Relaxed surfaces of BeCu7Ge (Cm)

Miller indices refer to the conventional cell with roughly a = 13.2 Å, b = 7.6 Å, c = 6.2 Å, beta = 90.1°. A slab's termination, or an adsorbate's site, needn't be the most stable one. Unless it was free, the lattice is the bulk crystal's, which may come from another functional.

A (001) slab (6 Be, 42 Cu and 6 Ge atoms), relaxed in RPBE with the first 18 atoms held:
54
Lattice="7.7962 0 0 -3.8722 6.7666 0 0 0 24.7686" pbc="T T F"
Be 6.512 0.745 11.316
Cu 3.848 0.786 11.346
Cu -0.025 2.924 11.336
Cu 2.562 3.035 11.316
Cu 5.154 3.036 11.346
Cu 1.373 5.336 11.336
Be 1.202 0.799 11.357
Ge -1.365 5.313 11.36
Be 3.828 5.326 11.357
Cu -0.06 1.491 13.408
Cu 2.497 1.526 13.429
Cu 3.84 3.841 13.429
Cu -2.667 6.068 13.417
Cu 2.6 6.079 13.408
Ge 5.143 1.539 13.45
Cu -1.346 3.796 13.512
Ge 1.253 3.794 13.503
Cu -0.039 6.05 13.512
Ge 5.177 1.519 6.968
Ge 1.277 3.781 7.04
Cu 2.564 1.517 7.128
Cu 3.881 3.788 7.128
Cu -0.029 1.501 7.173
Cu -1.325 3.782 7.166
Cu -2.623 6.042 7.229
Cu -0.016 6.038 7.166
Cu 2.606 6.046 7.173
Cu 3.884 2.269 9.235
Cu 2.545 0.054 9.277
Cu 5.187 0.055 9.292
Cu 6.453 2.237 9.292
Cu 1.277 2.255 9.277
Cu -0.002 4.522 9.277
Cu 2.601 4.538 9.277
Cu 5.142 4.531 9.277
Cu 7.754 0.024 9.435
Cu 2.489 0.037 15.588
Cu 7.729 0.039 15.618
Cu 5.137 0.053 15.625
Cu 1.233 2.27 15.615
Cu 3.835 2.297 15.601
Cu 6.429 2.282 15.625
Cu 2.566 4.569 15.615
Cu 5.128 4.588 15.588
Cu -0.081 4.568 15.703
Be 1.181 0.799 17.491
Be 6.463 0.773 17.502
Be 3.817 5.345 17.491
Cu 3.806 0.792 17.695
Cu -0.063 2.877 17.719
Cu 2.533 3.052 17.674
Cu 5.127 3.07 17.695
Cu 1.396 5.392 17.719
Ge -1.429 5.35 17.878

A (001) slab with Cl added as an adsorbate (6 Be, 1 Cl, 42 Cu and 6 Ge atoms), relaxed in RPBE with the first 36 atoms held:
55
Lattice="7.7962 0 0 -3.8722 6.7666 0 0 0 24.7686" pbc="T T F"
Ge 5.177 1.519 5.718
Ge 1.277 3.781 5.79
Cu -0.029 1.501 5.923
Cu 2.564 1.517 5.878
Cu -1.325 3.782 5.916
Cu 3.881 3.788 5.878
Cu -0.016 6.038 5.916
Cu 2.606 6.046 5.923
Cu -2.623 6.042 5.979
Cu 2.545 0.054 8.027
Cu 5.187 0.055 8.042
Cu 6.453 2.237 8.042
Cu 1.277 2.255 8.027
Cu 3.884 2.269 7.985
Cu -0.002 4.522 8.027
Cu 2.601 4.538 8.027
Cu 5.142 4.531 8.027
Cu 7.754 0.024 8.185
Be 6.512 0.745 10.066
Be 1.202 0.799 10.107
Cu 3.848 0.786 10.096
Cu -0.025 2.924 10.086
Cu 2.562 3.035 10.066
Cu 5.154 3.036 10.096
Ge -1.365 5.313 10.11
Cu 1.373 5.336 10.086
Be 3.828 5.326 10.107
Cu -0.06 1.491 12.158
Cu 2.497 1.526 12.179
Ge 5.143 1.539 12.2
Cu 3.84 3.841 12.179
Cu -2.667 6.068 12.167
Cu 2.6 6.079 12.158
Cu -1.346 3.796 12.262
Ge 1.253 3.794 12.253
Cu -0.039 6.05 12.262
Cu 2.485 0.018 14.297
Cu 1.23 2.269 14.304
Cu 3.829 2.275 14.32
Cu 5.145 0.02 14.429
Cu 6.415 2.256 14.374
Cu -0.115 4.549 14.396
Cu 2.572 4.573 14.409
Cu 5.115 4.58 14.368
Cu 7.719 0.038 14.49
Be 1.368 0.891 16.158
Be 6.361 0.831 16.348
Cu 3.749 0.774 16.429
Cu -0.057 2.853 16.418
Cu 2.528 2.983 16.393
Cu 1.144 5.197 16.446
Be 3.805 5.226 16.354
Cu 5.112 3.019 16.455
Ge -1.43 5.292 16.662
Cl 2.941 6.306 17.995

A (001) slab with Cl added as an adsorbate (6 Be, 1 Cl, 42 Cu and 6 Ge atoms), relaxed in RPBE with the first 36 atoms held:
55
Lattice="7.7962 0 0 -3.8722 6.7666 0 0 0 24.7686" pbc="T T F"
Ge 5.177 1.519 5.718
Ge 1.277 3.781 5.79
Cu -0.029 1.501 5.923
Cu 2.564 1.517 5.878
Cu -1.325 3.782 5.916
Cu 3.881 3.788 5.878
Cu -0.016 6.038 5.916
Cu 2.606 6.046 5.923
Cu -2.623 6.042 5.979
Cu 2.545 0.054 8.027
Cu 5.187 0.055 8.042
Cu 6.453 2.237 8.042
Cu 1.277 2.255 8.027
Cu 3.884 2.269 7.985
Cu -0.002 4.522 8.027
Cu 2.601 4.538 8.027
Cu 5.142 4.531 8.027
Cu 7.754 0.024 8.185
Be 6.512 0.745 10.066
Be 1.202 0.799 10.107
Cu 3.848 0.786 10.096
Cu -0.025 2.924 10.086
Cu 2.562 3.035 10.066
Cu 5.154 3.036 10.096
Ge -1.365 5.313 10.11
Cu 1.373 5.336 10.086
Be 3.828 5.326 10.107
Cu -0.06 1.491 12.158
Cu 2.497 1.526 12.179
Ge 5.143 1.539 12.2
Cu 3.84 3.841 12.179
Cu -2.667 6.068 12.167
Cu 2.6 6.079 12.158
Cu -1.346 3.796 12.262
Ge 1.253 3.794 12.253
Cu -0.039 6.05 12.262
Cu 5.139 0.054 14.296
Cu 3.847 2.315 14.339
Cu 2.576 4.575 14.337
Cu 5.142 4.609 14.305
Cu 2.501 0.061 14.395
Cu 1.261 2.266 14.424
Cu 6.468 2.302 14.383
Cu -0.069 4.578 14.428
Cu 7.734 0.078 14.474
Be 6.306 0.794 16.179
Be 3.837 5.285 16.215
Be 1.196 0.755 16.41
Cu 3.907 0.817 16.416
Cu 5.149 3.09 16.433
Cu 2.629 3.168 16.428
Cu 1.404 5.423 16.426
Cu -0.075 3.054 16.477
Ge -1.398 5.335 16.632
Cl 1.036 1.715 18.199

A (001) slab with OH added as an adsorbate (6 Be, 42 Cu, 6 Ge, 1 H and 1 O atoms), relaxed in RPBE with the first 36 atoms held:
56
Lattice="7.7962 0 0 -3.8722 6.7666 0 0 0 24.7686" pbc="T T F"
Ge 5.177 1.519 5.718
Ge 1.277 3.781 5.79
Cu -0.029 1.501 5.923
Cu 2.564 1.517 5.878
Cu -1.325 3.782 5.916
Cu 3.881 3.788 5.878
Cu -0.016 6.038 5.916
Cu 2.606 6.046 5.923
Cu -2.623 6.042 5.979
Cu 2.545 0.054 8.027
Cu 5.187 0.055 8.042
Cu 6.453 2.237 8.042
Cu 1.277 2.255 8.027
Cu 3.884 2.269 7.985
Cu -0.002 4.522 8.027
Cu 2.601 4.538 8.027
Cu 5.142 4.531 8.027
Cu 7.754 0.024 8.185
Be 6.512 0.745 10.066
Be 1.202 0.799 10.107
Cu 3.848 0.786 10.096
Cu -0.025 2.924 10.086
Cu 2.562 3.035 10.066
Cu 5.154 3.036 10.096
Ge -1.365 5.313 10.11
Cu 1.373 5.336 10.086
Be 3.828 5.326 10.107
Cu -0.06 1.491 12.158
Cu 2.497 1.526 12.179
Ge 5.143 1.539 12.2
Cu 3.84 3.841 12.179
Cu -2.667 6.068 12.167
Cu 2.6 6.079 12.158
Cu -1.346 3.796 12.262
Ge 1.253 3.794 12.253
Cu -0.039 6.05 12.262
Cu 7.738 0.033 14.301
Cu 3.861 2.281 14.338
Cu -0.058 4.554 14.333
Cu 2.5 0.015 14.39
Cu 5.172 0.035 14.413
Cu 1.257 2.228 14.398
Cu 6.461 2.26 14.411
Cu 2.614 4.568 14.398
Cu 5.152 4.588 14.391
Be 1.245 0.831 16.307
Be 6.364 0.833 16.302
Be 3.818 5.271 16.308
Cu -0.023 3.035 16.411
Cu 2.57 3.031 16.448
Cu 1.275 5.275 16.411
Cu 3.827 0.789 16.499
Cu 5.14 3.052 16.5
Ge -1.269 5.256 16.635
O 7.686 0.059 17.16
H 7.693 0.056 18.136

A (001) slab with OH added as an adsorbate (6 Be, 42 Cu, 6 Ge, 1 H and 1 O atoms), relaxed in RPBE with the first 36 atoms held:
56
Lattice="7.7962 0 0 -3.8722 6.7666 0 0 0 24.7686" pbc="T T F"
Ge 5.177 1.519 5.718
Ge 1.277 3.781 5.79
Cu -0.029 1.501 5.923
Cu 2.564 1.517 5.878
Cu -1.325 3.782 5.916
Cu 3.881 3.788 5.878
Cu -0.016 6.038 5.916
Cu 2.606 6.046 5.923
Cu -2.623 6.042 5.979
Cu 2.545 0.054 8.027
Cu 5.187 0.055 8.042
Cu 6.453 2.237 8.042
Cu 1.277 2.255 8.027
Cu 3.884 2.269 7.985
Cu -0.002 4.522 8.027
Cu 2.601 4.538 8.027
Cu 5.142 4.531 8.027
Cu 7.754 0.024 8.185
Be 6.512 0.745 10.066
Be 1.202 0.799 10.107
Cu 3.848 0.786 10.096
Cu -0.025 2.924 10.086
Cu 2.562 3.035 10.066
Cu 5.154 3.036 10.096
Ge -1.365 5.313 10.11
Cu 1.373 5.336 10.086
Be 3.828 5.326 10.107
Cu -0.06 1.491 12.158
Cu 2.497 1.526 12.179
Ge 5.143 1.539 12.2
Cu 3.84 3.841 12.179
Cu -2.667 6.068 12.167
Cu 2.6 6.079 12.158
Cu -1.346 3.796 12.262
Ge 1.253 3.794 12.253
Cu -0.039 6.05 12.262
Cu 2.502 0.011 14.314
Cu 1.242 2.28 14.302
Cu 3.836 2.27 14.327
Cu 7.752 0.051 14.404
Cu 6.421 2.24 14.401
Cu -0.125 4.532 14.362
Cu 2.583 4.588 14.427
Cu 5.114 4.579 14.399
Cu 5.168 0.014 14.452
Be 1.463 0.958 16.146
Be 6.428 0.796 16.396
Cu -0.029 2.841 16.423
Cu 2.569 3.02 16.415
Cu 1.081 5.154 16.425
Be 3.768 5.245 16.405
Cu 3.803 0.786 16.463
Cu 5.143 3.018 16.496
Ge -1.423 5.314 16.661
O 3.163 6.406 17.391
H 3.601 6.641 18.225
